Relaxed point defects in MgSe (F-43m)

Each is one defect in a periodic cell, named by the atoms that it adds and removes. Nearby atoms may have rearranged, and its site needn't be the most stable one. Unless it was free, the lattice is the bulk crystal's, which may come from another functional.

As in place of one Mg atom (AsMg26Se27, charge -1), relaxed in r2SCAN+rVV10:
54
Lattice="-8.8924 0 8.8924 0 8.8924 8.8924 -8.8924 8.8924 0" pbc="T T T"
Mg -2.914 2.968 0.073
Mg -5.946 3.038 2.951
Mg -8.904 5.961 3.012
Mg -2.991 0.093 3.051
Se -4.448 4.482 4.446
Se -7.403 7.453 4.446
Se -10.35 10.438 4.473
Mg -5.841 0.09 5.904
Mg -2.956 2.998 5.936
Mg -5.952 5.954 5.922
Mg -8.881 8.925 5.935
Mg -8.824 2.967 5.98
Mg -11.818 5.928 5.965
Mg -0.058 5.994 5.979
Mg -2.892 8.808 6.001
Se -7.375 4.472 7.44
Se -10.346 7.438 7.438
Se -4.504 7.418 7.417
Se -13.309 10.436 7.434
Se -7.39 10.399 7.431
Se -10.364 13.313 7.421
As -0.521 8.225 8.374
Mg -2.915 5.995 8.83
Mg -8.866 5.94 8.919
Mg -14.768 5.957 8.884
Mg -11.848 8.924 8.904
Mg -5.924 8.906 8.915
Mg -8.882 11.87 8.903
Mg -14.825 11.86 9.001
Se -10.343 4.473 10.412
Se -7.376 7.42 10.409
Se -13.335 7.452 10.383
Se -16.305 10.403 10.367
Se -10.353 10.399 10.396
Se -4.464 10.415 10.404
Se -13.292 13.367 10.387
Se -7.426 13.413 10.36
Se -10.593 16.215 10.585
Mg -11.861 5.954 11.836
Mg -14.843 9.004 11.832
Mg -17.672 11.858 11.85
Mg -8.87 8.906 11.861
Mg -11.857 11.869 11.897
Mg -14.778 14.81 11.898
Se -10.366 7.418 13.283
Se -7.382 10.413 13.325
Se -13.288 10.349 13.389
Se -10.332 13.32 13.397
Se -16.289 13.366 13.385
Se -13.292 16.313 13.384
Mg -14.779 11.869 14.82
Se -16.086 16.21 16.088
Se -10.403 10.422 16.279
Se -13.276 13.319 16.344

As in place of one Mg atom (AsMg26Se27, charge -3), relaxed in r2SCAN+rVV10:
54
Lattice="-8.8924 0 8.8924 0 8.8924 8.8924 -8.8924 8.8924 0" pbc="T T T"
Mg -2.752 0.114 2.702
Mg -5.957 3.118 2.901
Se -10.398 10.411 4.439
Se -4.476 4.529 4.453
Se -7.427 7.443 4.464
Mg -5.637 0.358 5.553
Mg -3.021 2.969 5.897
Mg -8.925 8.91 5.933
Mg -5.889 11.753 5.946
Mg -8.913 3.137 6.012
Mg -5.844 6.092 5.983
Mg -8.952 14.686 6.11
Mg -1.875 8.418 6.867
Se -13.394 10.487 7.445
Se -7.358 4.63 7.465
Se -4.277 7.41 7.541
Se -10.431 7.463 7.452
Se -7.422 10.299 7.503
Se -10.523 13.131 7.512
As -8.573 16.349 8.091
Mg -11.945 3.177 8.857
Mg -11.961 8.931 8.929
Mg -6.064 2.989 9.027
Mg -8.91 6.017 8.976
Mg -5.848 8.861 8.967
Mg -8.939 11.782 8.98
Mg -11.936 14.641 9.084
Se -13.519 7.447 10.301
Se -16.402 10.346 10.341
Se -7.459 13.374 10.33
Se -10.362 16.231 10.262
Se -10.443 4.587 10.44
Se -4.453 10.498 10.373
Se -7.391 7.451 10.506
Se -10.441 10.334 10.487
Se -13.491 13.313 10.608
Mg -8.901 2.937 11.756
Mg -8.93 14.864 11.827
Mg -11.959 6.102 11.852
Mg -14.862 9.078 11.872
Mg -8.91 8.89 12.019
Mg -11.955 11.796 12.042
Mg -14.946 14.886 12.232
Se -13.058 16.435 13.082
Se -7.455 10.611 13.286
Se -10.383 7.356 13.411
Se -16.421 13.135 13.418
Se -10.414 13.426 13.361
Se -13.284 10.238 13.499
Mg -11.96 14.891 14.828
Se -15.643 16.119 15.098
Se -13.501 13.458 16.316
Se -10.33 10.757 16.46
Mg -15.245 15.109 17.538

As in place of one Mg atom (AsMg26Se27, charge -2, atomic moments summing to 0.5 μB), relaxed in r2SCAN+rVV10:
54
Lattice="-8.8924 0 8.8924 0 8.8924 8.8924 -8.8924 8.8924 0" pbc="T T T"
Mg -6.046 6.014 0.062
Mg -8.832 6.007 2.85
Mg -3.035 0.186 3.027
Mg -5.932 2.989 2.959
Se -4.452 4.472 4.439
Se -7.378 7.446 4.42
Se -10.347 10.457 4.451
Mg -5.854 0.193 5.849
Mg -2.976 2.979 5.915
Mg -5.922 5.974 5.929
Mg -8.89 8.901 5.882
Mg -8.956 2.971 6.015
Mg -8.961 14.909 6.098
Se -7.401 4.51 7.414
Se -4.409 7.435 7.389
Se -10.381 7.46 7.403
Se -7.376 10.352 7.383
Se -13.331 10.46 7.438
Se -10.374 13.212 7.417
Mg -11.77 2.972 8.829
Mg -11.704 14.899 8.83
Mg -8.889 5.974 8.896
Mg -11.902 8.902 8.895
Mg -5.882 8.889 8.89
Mg -8.893 11.757 8.894
As -8.886 16.256 8.874
Mg -14.883 11.876 8.978
Se -16.359 10.374 10.318
Se -4.463 10.458 10.343
Se -13.332 13.386 10.342
Se -10.37 4.509 10.384
Se -13.364 7.447 10.408
Se -7.394 7.451 10.392
Se -10.403 10.352 10.412
Se -7.424 13.244 10.359
Se -10.759 16.154 10.769
Mg -14.865 9.03 11.812
Mg -17.698 11.876 11.795
Mg -11.854 5.974 11.863
Mg -8.894 8.889 11.905
Mg -11.851 11.944 11.872
Mg -14.799 14.833 11.889
Se -7.44 10.461 13.321
Se -13.332 16.383 13.337
Se -10.396 7.436 13.378
Se -13.325 10.445 13.356
Se -16.345 13.387 13.355
Se -10.324 13.381 13.361
Mg -14.808 11.947 14.829
Mg -11.873 14.846 14.806
Mg -11.789 9.016 14.89
Se -15.886 16.15 15.899
Se -10.288 10.354 16.39
Se -13.317 13.381 16.356

As in place of one Mg atom (AsMg26Se27, atomic moments summing to 0.5 μB), relaxed in r2SCAN+rVV10:
54
Lattice="-8.8924 0 8.8924 0 8.8924 8.8924 -8.8924 8.8924 0" pbc="T T T"
As -8.478 8.427 0.414
Mg -5.946 3.03 2.946
Mg -3.052 0.081 3.007
Mg -0.057 3.003 2.964
Mg -8.904 5.911 3.019
Mg -5.887 8.884 3.003
Se -4.452 4.494 4.44
Se -7.429 7.443 4.449
Se -10.396 10.41 4.455
Mg -5.884 0.084 5.842
Mg -2.962 3.027 5.928
Mg -5.937 5.968 5.925
Mg -8.905 8.922 5.931
Se -7.425 4.482 7.391
Se -10.388 7.434 7.396
Se -4.459 7.442 7.412
Se -13.326 10.411 7.388
Se -7.423 10.406 7.407
Se -10.37 13.398 7.415
Mg -5.926 3.006 8.83
Mg -14.762 5.91 8.884
Mg -3.023 5.929 8.886
Mg -8.901 5.956 8.884
Mg -11.852 8.923 8.88
Mg -5.937 8.924 8.893
Mg -8.898 11.889 8.887
Se -10.39 4.48 10.361
Se -13.332 7.442 10.357
Se -7.418 7.436 10.367
Se -10.377 10.406 10.363
Se -4.476 10.431 10.368
Se -16.23 10.453 10.439
Se -13.362 13.322 10.379
Se -7.43 13.398 10.354
Se -10.543 16.229 10.542
Mg -5.95 5.933 11.837
Mg -11.856 5.967 11.849
Mg -8.891 8.925 11.849
Mg -11.86 11.859 11.874
Se -10.371 7.443 13.328
Se -7.417 10.431 13.31
Se -16.3 13.321 13.318
Se -13.355 16.289 13.325
Se -13.302 10.365 13.375
Se -10.375 13.306 13.38
Mg -8.897 5.931 14.766
Mg -14.803 11.858 14.818
Mg -11.86 14.817 14.818
Mg -11.787 8.928 14.891
Mg -8.925 11.807 14.884
Se -16.132 16.233 16.14
Se -13.297 13.305 16.303
Se -10.271 10.291 16.408
Mg -11.793 11.807 17.755

As in place of one Mg atom (AsMg63Se64, charge +1), relaxed in r2SCAN+rVV10:
128
Lattice="-11.8565 0 11.8565 0 11.8565 11.8565 -11.8565 11.8565 0" pbc="T T T"
Mg -8.844 8.856 0.014
Mg -2.992 2.985 0.065
Mg -3.027 0.044 3.031
Mg -5.946 2.991 2.976
Mg -0.055 2.993 3.002
Mg -8.894 5.945 2.963
Mg -11.843 8.856 3.012
Mg -8.866 11.803 2.99
Se -7.414 7.428 4.443
Se -4.447 4.461 4.45
Se -10.39 10.381 4.455
Se -13.347 13.343 4.468
Mg -5.926 0.011 5.931
Mg -8.88 2.991 5.911
Mg -2.972 2.99 5.948
Mg -11.858 5.916 5.943
Mg -5.927 5.952 5.93
Mg -14.824 8.882 5.949
Mg -8.893 8.894 5.938
Mg -5.924 11.851 5.932
Mg -8.893 14.804 5.936
Mg -11.863 11.859 5.957
Se -7.406 4.461 7.409
Se -10.381 7.413 7.411
Se -4.44 7.426 7.417
Se -13.344 10.372 7.417
Se -7.413 10.381 7.414
Se -16.299 13.346 7.413
Se -10.378 13.34 7.42
Se -13.332 16.317 7.42
Mg -8.825 0.044 8.829
Mg -0.012 8.853 8.846
Mg -11.792 2.985 8.865
Mg -5.907 2.99 8.884
Mg -14.81 5.918 8.903
Mg -8.883 5.948 8.884
Mg -2.96 5.942 8.896
Mg -17.764 8.882 8.889
Mg -11.856 8.897 8.899
Mg -5.94 8.891 8.892
Mg -2.983 11.792 8.874
Mg -14.816 11.864 8.896
Mg -8.898 11.855 8.901
Mg -11.857 14.825 8.901
Mg -5.928 14.801 8.901
Mg -8.882 17.761 8.889
Se -10.373 4.46 10.377
Se -13.338 7.411 10.374
Se -7.41 7.412 10.384
Se -16.295 10.372 10.369
Se -10.375 10.374 10.379
Se -4.457 10.376 10.391
Se -19.244 13.343 10.366
Se -13.336 13.341 10.377
Se -7.417 13.339 10.382
Se -16.293 16.317 10.38
Se -10.374 16.308 10.378
Se -13.328 19.286 10.384
Mg -8.854 2.994 11.801
Mg -3.011 8.853 11.843
Mg -17.756 11.859 11.849
Mg -17.77 5.916 11.855
Mg -11.854 5.952 11.858
Mg -14.814 8.897 11.857
Mg -8.895 8.896 11.86
Mg -11.854 11.86 11.859
Mg -5.955 11.857 11.868
Mg -14.811 14.825 11.855
Mg -8.897 14.825 11.862
Mg -17.793 17.775 11.861
Mg -11.854 17.78 11.859
As -11.848 23.675 11.864
Se -13.336 4.46 13.341
Se -16.301 7.413 13.332
Se -10.37 7.41 13.343
Se -19.257 10.381 13.324
Se -13.334 10.374 13.338
Se -7.414 10.37 13.349
Se -16.292 13.34 13.335
Se -10.372 13.341 13.34
Se -22.234 13.353 13.334
Se -19.274 16.282 13.344
Se -13.334 16.308 13.339
Se -7.417 16.318 13.337
Se -10.382 19.289 13.331
Se -4.467 13.341 13.351
Se -16.312 19.251 13.357
Se -13.409 22.208 13.406
Mg -14.828 5.948 14.83
Mg -8.896 5.922 14.817
Mg -17.774 8.894 14.821
Mg -11.853 8.896 14.818
Mg -14.811 11.855 14.815
Mg -8.892 11.863 14.821
Mg -17.776 14.804 14.82
Mg -11.851 14.824 14.816
Mg -14.825 17.762 14.83
Mg -17.799 20.739 14.829
Se -13.328 7.412 16.304
Se -16.298 10.381 16.3
Se -10.364 10.37 16.3
Se -19.274 13.327 16.295
Se -13.331 13.339 16.296
Se -7.409 13.345 16.305
Se -22.225 16.282 16.295
Se -16.301 16.278 16.311
Se -10.377 16.317 16.296
Se -19.265 19.243 16.304
Se -13.351 19.251 16.317
Se -16.314 22.212 16.32
Mg -14.82 8.891 17.774
Mg -11.845 11.857 17.759
Mg -14.812 14.801 17.785
Mg -23.708 17.775 17.777
Mg -17.781 17.765 17.788
Mg -20.74 20.739 17.77
Se -10.362 13.341 19.246
Se -13.321 10.376 19.257
Se -16.284 13.323 19.286
Se -19.258 16.278 19.268
Se -13.336 16.274 19.286
Se -16.296 19.241 19.273
Se -22.212 19.251 19.258
Se -19.249 22.212 19.256
Se -16.284 16.274 22.234
Se -19.252 19.251 22.218
Se -22.162 22.208 22.161
Se -13.318 13.332 22.252

As in place of one Mg atom (AsMg63Se64, charge +2, atomic moments summing to 0.7 μB), relaxed in r2SCAN+rVV10:
128
Lattice="-11.8565 0 11.8565 0 11.8565 11.8565 -11.8565 11.8565 0" pbc="T T T"
Mg -3.02 3.015 0.089
Mg -8.831 8.833 0.072
Mg -3.029 0.078 3.031
Mg -5.951 2.983 2.98
Mg -0.086 3.018 3.023
Mg -8.881 5.916 2.975
Mg -2.977 5.95 2.977
Mg -11.784 8.833 3.025
Mg -5.906 8.881 2.973
Mg -8.838 11.766 3.019
Se -4.446 4.451 4.446
Se -7.414 7.421 4.442
Se -10.385 10.38 4.468
Se -13.338 13.335 4.47
Mg -8.876 2.983 5.905
Mg -5.928 5.939 5.928
Mg -14.819 8.891 5.949
Mg -8.883 8.881 5.95
Mg -2.973 8.88 5.906
Mg -17.784 11.854 5.929
Mg -5.927 11.851 5.929
Mg -8.897 14.808 5.944
Mg -2.98 2.984 5.951
Mg -11.861 11.857 5.974
Se -7.411 4.452 7.411
Se -10.387 7.41 7.411
Se -4.443 7.42 7.414
Se -13.344 10.37 7.42
Se -7.412 10.385 7.413
Se -16.303 13.331 7.41
Se -10.375 13.341 7.421
Se -13.328 16.308 7.413
Mg -8.826 0.078 8.827
Mg -11.767 3.015 8.836
Mg -0.071 8.832 8.832
Mg -3.016 11.762 8.84
Mg -5.906 2.984 8.877
Mg -14.813 5.935 8.9
Mg -2.975 5.917 8.882
Mg -8.879 5.95 8.88
Mg -17.764 8.891 8.894
Mg -11.854 8.899 8.901
Mg -5.95 8.88 8.884
Mg -14.814 11.863 8.899
Mg -8.901 11.852 8.902
Mg -11.861 14.817 8.901
Mg -5.941 14.807 8.899
Mg -8.891 17.761 8.893
Se -10.379 4.466 10.38
Se -13.341 7.416 10.372
Se -7.411 7.41 10.388
Se -16.293 10.37 10.369
Se -10.377 10.375 10.377
Se -4.468 10.378 10.386
Se -19.243 13.335 10.375
Se -13.337 13.339 10.376
Se -7.42 13.34 10.375
Se -16.3 16.308 10.385
Se -10.372 16.298 10.373
Se -13.332 19.256 10.381
Mg -8.833 3.018 11.771
Mg -3.025 8.832 11.785
Mg -11.856 5.97 11.857
Mg -14.812 8.899 11.859
Mg -8.9 8.898 11.855
Mg -17.739 11.857 11.852
Mg -11.856 11.857 11.857
Mg -5.973 11.856 11.861
Mg -14.812 14.817 11.852
Mg -8.901 14.817 11.862
Mg -11.856 17.747 11.857
Mg -17.787 17.781 11.861
As -11.855 23.704 11.858
Se -13.333 4.465 13.334
Se -16.302 7.41 13.325
Se -10.371 7.415 13.342
Se -19.246 10.38 13.328
Se -13.335 10.375 13.336
Se -7.419 10.369 13.344
Se -22.27 13.302 13.299
Se -16.292 13.341 13.338
Se -10.376 13.338 13.337
Se -4.47 13.333 13.339
Se -13.34 16.298 13.341
Se -7.412 16.308 13.329
Se -10.381 19.256 13.332
Se -13.319 22.26 13.319
Se -19.28 16.282 13.35
Se -16.293 19.273 13.355
Mg -8.898 5.937 14.815
Mg -11.858 8.898 14.813
Mg -5.948 8.891 14.821
Mg -14.811 11.852 14.811
Mg -8.898 11.862 14.814
Mg -17.769 14.808 14.816
Mg -11.851 14.816 14.812
Mg -14.82 17.761 14.821
Se -13.325 7.409 16.302
Se -16.3 10.385 16.3
Se -10.368 10.369 16.294
Se -19.281 13.34 16.288
Se -13.337 13.34 16.292
Se -7.409 13.33 16.303
Se -22.219 16.282 16.289
Se -16.303 16.292 16.306
Se -10.384 16.308 16.301
Se -19.265 19.254 16.305
Se -13.353 19.273 16.295
Se -16.293 22.213 16.295
Mg -11.852 11.856 17.739
Mg -8.892 8.891 17.765
Mg -14.813 14.807 17.771
Mg -23.709 17.781 17.783
Mg -17.783 17.774 17.786
Mg -11.859 17.78 17.789
Se -13.327 10.378 19.245
Se -10.374 13.333 19.243
Se -16.285 13.339 19.284
Se -19.263 16.292 19.266
Se -13.347 16.28 19.283
Se -22.214 19.273 19.276
Se -16.302 19.254 19.268
Se -19.274 22.213 19.276
Se -16.286 16.28 22.222
Se -19.275 19.273 22.216
Se -13.295 13.297 22.274
Se -22.25 22.26 22.25
Mg -17.781 17.78 23.71
